Relaxed structures from a DFT study of MoO2(acac)2 adsorbed on Mo(110) precovered with 4.6 H per nm²

They can include metastable forms and reference structures, such as a clean host or a free molecule. Learned potentials proposed many of the starting structures, and made any amorphous part.

A slab (C10H22Mo101O6), relaxed in rev-vdW-DF2 with the first 50 atoms held:
139
Lattice="13.6343 0 0 -4.5448 12.8545 0 0 0 27.5" pbc="T T F"
Mo 0 0 6
Mo 2.727 0 6
Mo 5.454 0 6
Mo 8.181 0 6
Mo 10.907 0 6
Mo -0.909 2.571 6
Mo 1.818 2.571 6
Mo 4.545 2.571 6
Mo 7.272 2.571 6
Mo 9.998 2.571 6
Mo -1.818 5.142 6
Mo 0.909 5.142 6
Mo 3.636 5.142 6
Mo 6.363 5.142 6
Mo 9.089 5.142 6
Mo -2.727 7.713 6
Mo 0 7.713 6
Mo 2.727 7.713 6
Mo 5.454 7.713 6
Mo 8.181 7.713 6
Mo -3.636 10.284 6
Mo -0.909 10.284 6
Mo 1.818 10.284 6
Mo 4.545 10.284 6
Mo 7.272 10.284 6
Mo 0.909 1.286 8.226
Mo 3.636 1.286 8.226
Mo 6.363 1.286 8.226
Mo 9.089 1.286 8.226
Mo 11.816 1.286 8.226
Mo 0 3.856 8.226
Mo 2.727 3.856 8.226
Mo 5.454 3.856 8.226
Mo 8.181 3.856 8.226
Mo 10.907 3.856 8.226
Mo -0.909 6.427 8.226
Mo 1.818 6.427 8.226
Mo 4.545 6.427 8.226
Mo 7.272 6.427 8.226
Mo 9.999 6.427 8.226
Mo -1.818 8.998 8.226
Mo 0.909 8.998 8.226
Mo 3.636 8.998 8.226
Mo 6.363 8.998 8.226
Mo 9.089 8.998 8.226
Mo -2.727 11.569 8.226
Mo 0 11.569 8.226
Mo 2.727 11.569 8.226
Mo 5.454 11.569 8.226
Mo 8.181 11.569 8.226
Mo -0.898 2.571 10.447
Mo 1.833 2.567 10.449
Mo 4.562 2.579 10.417
Mo 7.268 2.559 10.449
Mo 0.923 5.142 10.443
Mo -2.721 7.71 10.444
Mo 0.011 7.709 10.448
Mo 8.198 7.69 10.445
Mo 4.528 10.291 10.444
Mo 7.251 10.263 10.424
Mo 9.99 10.257 10.435
Mo 2.71 0.007 10.474
Mo 5.441 0.011 10.461
Mo 10.905 0 10.464
Mo 10.016 2.575 10.458
Mo -1.816 5.146 10.459
Mo 3.641 5.145 10.463
Mo 6.369 5.138 10.459
Mo 9.089 5.137 10.451
Mo 2.733 7.709 10.452
Mo 5.447 7.712 10.459
Mo -0.92 10.312 10.471
Mo 1.806 10.289 10.464
Mo -4.536 12.846 10.486
Mo 3.639 12.844 10.47
Mo 6.355 8.975 12.548
Mo 8.173 11.539 12.544
Mo 3.629 1.291 12.639
Mo 6.3 1.321 12.598
Mo 9.02 1.354 12.59
Mo 10.916 3.838 12.616
Mo 0.019 3.865 12.63
Mo 2.751 3.861 12.563
Mo 5.489 3.861 12.603
Mo 8.212 3.861 12.598
Mo -0.916 6.433 12.598
Mo 1.861 6.414 12.639
Mo 4.566 6.423 12.617
Mo 10.028 6.417 12.599
Mo -1.721 8.921 12.571
Mo 0.924 9.021 12.617
Mo 3.699 8.98 12.646
Mo 0.889 1.329 12.707
Mo 11.822 1.308 12.72
Mo 7.325 6.405 12.662
Mo 9.167 8.96 12.662
Mo -0.036 11.572 12.658
Mo 2.773 11.591 12.671
Mo 5.488 11.565 12.684
Mo -2.687 11.473 12.765
H 7.598 0.411 13.726
H 0.388 5.538 13.729
H 5.865 5.518 13.742
H 2.206 8.08 13.727
H 7.639 8.074 13.704
H 1.276 10.69 13.742
H 12.178 2.993 13.788
H 4.016 10.664 13.782
O 9.44 10.594 13.93
O 6.942 12.534 13.933
C -1.47 12.309 14.643
C 2.675 0.927 14.663
O 1.248 1.101 14.7
H -0.347 12.214 14.706
Mo 8.928 12.4 14.849
C -2.051 11.444 15.641
H 2.999 2.795 15.712
C 3.272 1.733 15.807
H 4.37 1.663 15.805
H -0.329 10.135 15.765
O 7.765 11.062 15.914
O 12.688 0.969 16.096
H 5.538 9.614 16.097
O -3.224 11.668 16.107
H -1.901 9.381 16.197
C -1.298 10.3 16.252
H 10.782 2.864 16.363
C 6.704 11.323 16.598
C 11.566 0.925 16.733
H 2.885 1.363 16.776
C 5.914 10.114 17.006
C 6.284 12.61 16.96
C 11.081 2.253 17.232
H -1.142 10.523 17.32
H 6.574 9.396 17.515
H 5.36 12.698 17.529
H 11.901 2.787 17.732
H 5.068 10.367 17.655
H 10.226 2.157 17.911

A slab (C10H22Mo101O6), relaxed in rev-vdW-DF2 with the first 50 atoms held:
139
Lattice="13.6343 0 0 -4.5448 12.8545 0 0 0 27.5" pbc="T T F"
Mo 0 0 6
Mo 2.727 0 6
Mo 5.454 0 6
Mo 8.181 0 6
Mo 10.907 0 6
Mo -0.909 2.571 6
Mo 1.818 2.571 6
Mo 4.545 2.571 6
Mo 7.272 2.571 6
Mo 9.998 2.571 6
Mo -1.818 5.142 6
Mo 0.909 5.142 6
Mo 3.636 5.142 6
Mo 6.363 5.142 6
Mo 9.089 5.142 6
Mo -2.727 7.713 6
Mo 0 7.713 6
Mo 2.727 7.713 6
Mo 5.454 7.713 6
Mo 8.181 7.713 6
Mo -3.636 10.284 6
Mo -0.909 10.284 6
Mo 1.818 10.284 6
Mo 4.545 10.284 6
Mo 7.272 10.284 6
Mo 0.909 1.286 8.226
Mo 3.636 1.286 8.226
Mo 6.363 1.286 8.226
Mo 9.089 1.286 8.226
Mo 11.816 1.286 8.226
Mo 0 3.856 8.226
Mo 2.727 3.856 8.226
Mo 5.454 3.856 8.226
Mo 8.181 3.856 8.226
Mo 10.907 3.856 8.226
Mo -0.909 6.427 8.226
Mo 1.818 6.427 8.226
Mo 4.545 6.427 8.226
Mo 7.272 6.427 8.226
Mo 9.999 6.427 8.226
Mo -1.818 8.998 8.226
Mo 0.909 8.998 8.226
Mo 3.636 8.998 8.226
Mo 6.363 8.998 8.226
Mo 9.089 8.998 8.226
Mo -2.727 11.569 8.226
Mo 0 11.569 8.226
Mo 2.727 11.569 8.226
Mo 5.454 11.569 8.226
Mo 8.181 11.569 8.226
Mo 2.74 0.021 10.444
Mo 8.176 0.001 10.445
Mo -0.906 2.569 10.45
Mo 4.543 2.583 10.45
Mo 11.787 5.12 10.415
Mo 10.912 7.681 10.45
Mo 1.834 10.276 10.446
Mo 9.991 10.272 10.435
Mo 5.454 0.008 10.46
Mo 10.898 -0.001 10.456
Mo 1.836 2.567 10.458
Mo 7.266 2.567 10.464
Mo 9.986 2.559 10.454
Mo 3.645 5.141 10.454
Mo 6.366 5.144 10.463
Mo 9.079 5.141 10.457
Mo 0.895 5.16 10.471
Mo -0.003 7.705 10.464
Mo 2.736 7.715 10.466
Mo 5.473 7.705 10.453
Mo 8.189 7.685 10.45
Mo -0.901 10.308 10.46
Mo 4.552 10.277 10.462
Mo 7.289 10.268 10.469
Mo 9.086 12.845 10.458
Mo 10.932 3.826 12.543
Mo -1.752 9.019 12.534
Mo 0.855 1.347 12.63
Mo 6.374 1.299 12.606
Mo 9.104 1.262 12.617
Mo 11.775 1.309 12.618
Mo 2.752 3.805 12.649
Mo 5.447 3.842 12.584
Mo -0.034 3.905 12.61
Mo 8.191 3.854 12.643
Mo 1.836 6.409 12.6
Mo 7.313 6.441 12.611
Mo 3.626 8.997 12.621
Mo 6.406 8.964 12.621
Mo -2.747 11.62 12.647
Mo 0.061 11.552 12.616
Mo 2.707 11.554 12.61
Mo 5.44 11.595 12.589
Mo 3.617 1.253 12.678
Mo -0.885 6.348 12.74
Mo 4.571 6.401 12.651
Mo 10.07 6.539 12.718
Mo 0.951 8.95 12.675
Mo 9.185 9.021 12.652
Mo 8.158 11.593 12.679
H 7.82 2.174 13.748
H 3.116 5.504 13.739
H 8.625 5.52 13.716
H 4.943 8.07 13.721
H 6.681 10.642 13.726
H 13.068 0.457 13.758
H 1.253 2.99 13.75
H 2.393 9.893 13.779
O 9.546 10.571 13.915
O -1.237 12.407 13.931
O -0.566 8.76 14.274
C -0.586 7.363 14.67
Mo -1.887 10.457 14.798
C -1.985 6.841 14.859
H -2 5.804 15.221
H 1.391 7.456 15.548
C 10.703 7.649 15.585
C 0.376 7.117 15.81
O -2.803 8.914 15.784
O -0.205 10.798 15.907
O -2.895 11.818 15.931
H 0.422 6.043 16.041
H 9.456 5.945 16.079
H 8.657 7.544 16.224
H 2.014 12.336 16.185
H 0.838 1.469 16.381
C 9.598 6.994 16.367
C -0.001 11.847 16.637
H 0.051 7.665 16.715
C -2.348 12.713 16.689
C -0.985 12.778 17.005
C 1.424 12.028 17.067
C 1.236 0.879 17.225
H 9.852 7.047 17.44
H 1.84 11.071 17.411
H 3.879 0.749 17.639
H 0.378 0.373 17.69
H 1.532 12.79 17.847
H 1.706 1.557 17.947

A slab (C10H22Mo101O6), relaxed in rev-vdW-DF2 with the first 50 atoms held:
139
Lattice="13.6343 0 0 -4.5448 12.8545 0 0 0 27.5" pbc="T T F"
Mo 0 0 6
Mo 2.727 0 6
Mo 5.454 0 6
Mo 8.181 0 6
Mo 10.907 0 6
Mo -0.909 2.571 6
Mo 1.818 2.571 6
Mo 4.545 2.571 6
Mo 7.272 2.571 6
Mo 9.998 2.571 6
Mo -1.818 5.142 6
Mo 0.909 5.142 6
Mo 3.636 5.142 6
Mo 6.363 5.142 6
Mo 9.089 5.142 6
Mo -2.727 7.713 6
Mo 0 7.713 6
Mo 2.727 7.713 6
Mo 5.454 7.713 6
Mo 8.181 7.713 6
Mo -3.636 10.284 6
Mo -0.909 10.284 6
Mo 1.818 10.284 6
Mo 4.545 10.284 6
Mo 7.272 10.284 6
Mo 0.909 1.286 8.226
Mo 3.636 1.286 8.226
Mo 6.363 1.286 8.226
Mo 9.089 1.286 8.226
Mo 11.816 1.286 8.226
Mo 0 3.856 8.226
Mo 2.727 3.856 8.226
Mo 5.454 3.856 8.226
Mo 8.181 3.856 8.226
Mo 10.907 3.856 8.226
Mo -0.909 6.427 8.226
Mo 1.818 6.427 8.226
Mo 4.545 6.427 8.226
Mo 7.272 6.427 8.226
Mo 9.999 6.427 8.226
Mo -1.818 8.998 8.226
Mo 0.909 8.998 8.226
Mo 3.636 8.998 8.226
Mo 6.363 8.998 8.226
Mo 9.089 8.998 8.226
Mo -2.727 11.569 8.226
Mo 0 11.569 8.226
Mo 2.727 11.569 8.226
Mo 5.454 11.569 8.226
Mo 8.181 11.569 8.226
Mo -0.899 2.572 10.444
Mo 4.567 2.579 10.421
Mo 7.277 2.567 10.448
Mo 0.927 5.139 10.44
Mo 9.08 5.14 10.446
Mo 8.189 7.691 10.445
Mo 4.531 10.3 10.442
Mo 7.249 10.26 10.428
Mo 9.99 10.257 10.435
Mo 2.708 0.002 10.477
Mo 5.448 0.004 10.461
Mo 1.836 2.561 10.453
Mo 10.009 2.581 10.463
Mo -1.814 5.143 10.458
Mo 3.638 5.148 10.466
Mo 6.365 5.148 10.454
Mo -2.726 7.709 10.45
Mo 0.006 7.709 10.452
Mo 2.73 7.722 10.451
Mo 5.445 7.717 10.459
Mo -0.92 10.313 10.459
Mo 1.797 10.289 10.454
Mo -4.538 12.844 10.484
Mo 3.635 12.846 10.463
Mo 6.354 12.85 10.468
Mo 8.163 11.551 12.549
Mo 6.336 1.307 12.597
Mo 9.006 1.368 12.6
Mo 10.913 3.839 12.614
Mo 0.011 3.866 12.637
Mo 2.718 3.871 12.563
Mo 5.477 3.88 12.625
Mo 8.217 3.861 12.598
Mo -0.899 6.413 12.616
Mo 4.543 6.421 12.612
Mo 10.018 6.441 12.619
Mo -1.721 8.928 12.594
Mo 0.915 9.019 12.6
Mo 3.654 9.008 12.609
Mo 6.3 9.006 12.555
Mo -0.011 11.556 12.649
Mo 2.725 11.604 12.623
Mo 0.887 1.322 12.707
Mo 3.624 1.299 12.675
Mo 11.848 1.337 12.718
Mo 1.843 6.417 12.657
Mo 7.305 6.417 12.651
Mo 9.125 8.978 12.655
Mo 5.467 11.605 12.685
Mo -2.677 11.471 12.755
H 5.088 2.24 13.727
H 5.843 5.523 13.749
H 2.201 8.091 13.729
H 7.612 8.092 13.681
H 4.122 12.531 13.733
H 12.178 3.02 13.802
H 0.391 5.526 13.756
H -2.182 7.291 13.757
O 9.441 10.601 13.918
O 6.964 12.561 13.923
C -1.434 12.268 14.644
C 2.733 0.893 14.7
O 1.305 1.083 14.689
H -0.312 12.15 14.716
Mo 8.958 12.409 14.845
C -2.038 11.398 15.624
H -0.346 10.049 15.73
H 3.062 2.714 15.826
C 3.287 1.64 15.903
O 7.769 11.094 15.912
H 4.378 1.522 15.965
O 12.747 0.993 16.093
H 5.415 9.783 16.058
O -3.206 11.643 16.094
H -1.932 9.326 16.163
C -1.309 10.232 16.222
H 10.892 2.93 16.38
C 6.713 11.377 16.594
C 11.629 0.971 16.739
H 2.826 1.257 16.833
C 5.881 10.188 16.974
C 6.324 12.671 16.966
C 11.176 2.307 17.246
H -1.144 10.442 17.292
H 6.526 9.396 17.381
H 5.403 12.777 17.537
H 12.01 2.818 17.747
H 5.093 10.44 17.693
H 10.319 2.228 17.925

A slab (C10H22Mo101O6), relaxed in rev-vdW-DF2 with the first 50 atoms held:
139
Lattice="13.6343 0 0 -4.5448 12.8545 0 0 0 27.5" pbc="T T F"
Mo 0 0 6
Mo 2.727 0 6
Mo 5.454 0 6
Mo 8.181 0 6
Mo 10.907 0 6
Mo -0.909 2.571 6
Mo 1.818 2.571 6
Mo 4.545 2.571 6
Mo 7.272 2.571 6
Mo 9.998 2.571 6
Mo -1.818 5.142 6
Mo 0.909 5.142 6
Mo 3.636 5.142 6
Mo 6.363 5.142 6
Mo 9.089 5.142 6
Mo -2.727 7.713 6
Mo 0 7.713 6
Mo 2.727 7.713 6
Mo 5.454 7.713 6
Mo 8.181 7.713 6
Mo -3.636 10.284 6
Mo -0.909 10.284 6
Mo 1.818 10.284 6
Mo 4.545 10.284 6
Mo 7.272 10.284 6
Mo 0.909 1.286 8.226
Mo 3.636 1.286 8.226
Mo 6.363 1.286 8.226
Mo 9.089 1.286 8.226
Mo 11.816 1.286 8.226
Mo 0 3.856 8.226
Mo 2.727 3.856 8.226
Mo 5.454 3.856 8.226
Mo 8.181 3.856 8.226
Mo 10.907 3.856 8.226
Mo -0.909 6.427 8.226
Mo 1.818 6.427 8.226
Mo 4.545 6.427 8.226
Mo 7.272 6.427 8.226
Mo 9.999 6.427 8.226
Mo -1.818 8.998 8.226
Mo 0.909 8.998 8.226
Mo 3.636 8.998 8.226
Mo 6.363 8.998 8.226
Mo 9.089 8.998 8.226
Mo -2.727 11.569 8.226
Mo 0 11.569 8.226
Mo 2.727 11.569 8.226
Mo 5.454 11.569 8.226
Mo 8.181 11.569 8.226
Mo 10.894 0 10.438
Mo -0.899 2.567 10.439
Mo 1.841 2.564 10.449
Mo 0.934 5.13 10.431
Mo 9.057 5.112 10.42
Mo -2.721 7.749 10.439
Mo 2.712 7.718 10.449
Mo 5.433 7.703 10.421
Mo -0.914 10.31 10.439
Mo 4.543 10.286 10.433
Mo -4.523 12.85 10.426
Mo 3.64 12.838 10.449
Mo 4.555 2.564 10.464
Mo 7.267 2.566 10.457
Mo 9.98 2.579 10.455
Mo -1.799 5.148 10.454
Mo 3.637 5.14 10.463
Mo 6.369 5.144 10.475
Mo -0.011 7.722 10.457
Mo 1.807 10.287 10.453
Mo 7.269 10.255 10.477
Mo 9.981 10.272 10.514
Mo -1.807 12.831 10.462
Mo 0.916 12.852 10.463
Mo 8.192 7.715 10.553
Mo 0.954 1.338 12.521
Mo 3.612 1.288 12.64
Mo 6.401 1.28 12.616
Mo 9.123 1.289 12.606
Mo 11.86 1.315 12.569
Mo 5.498 3.773 12.632
Mo 10.985 3.778 12.621
Mo 0.032 3.856 12.627
Mo 10.065 6.338 12.564
Mo -0.828 6.35 12.602
Mo 1.807 6.42 12.63
Mo 4.555 6.404 12.605
Mo 7.242 6.459 12.643
Mo 0.878 9.018 12.59
Mo 3.587 8.982 12.593
Mo 6.226 9.043 12.642
Mo -0.033 11.545 12.641
Mo 2.754 11.559 12.587
Mo 8.181 11.746 12.597
Mo 2.714 3.87 12.658
Mo 8.233 3.885 12.68
Mo -1.815 8.906 12.664
Mo -2.704 11.435 12.668
Mo 5.441 11.558 12.671
Mo 8.85 9.019 13.18
H 4.003 2.926 13.749
H 9.49 2.924 13.746
H 5.776 5.473 13.727
H 2.14 8.104 13.723
H 1.452 12.448 13.698
H 12.252 2.95 13.783
H 3.068 5.519 13.75
H -1.294 12.46 13.765
O -2.14 7.283 13.914
O 8.56 5.648 13.952
O 9.353 10.886 14.244
O 7.103 9.216 14.499
C 6.343 10.383 14.68
Mo 9.572 7.32 14.78
C 7.095 11.622 14.805
C 8.502 11.837 14.803
H 1.028 0.361 15.185
H 6.542 12.447 15.265
H 4.69 9.27 15.523
C 0.072 0.037 15.635
H 13.054 0.916 15.741
C 5.256 10.192 15.722
H 4.548 11.035 15.704
O 10.479 8.606 16.065
O 8.088 7.167 16.157
H -4.255 12.5 16.645
H 5.705 10.132 16.732
H -2.33 10.875 16.976
C 9.982 9.201 17.101
H 5.764 7.502 17.225
C 7.858 7.914 17.184
C 8.712 8.936 17.63
C -2.731 10.196 17.744
C 6.603 7.573 17.932
H -1.868 9.665 18.176
H 6.717 6.579 18.392
H 8.407 9.496 18.514
H -3.226 10.773 18.535
H 6.371 8.303 18.717
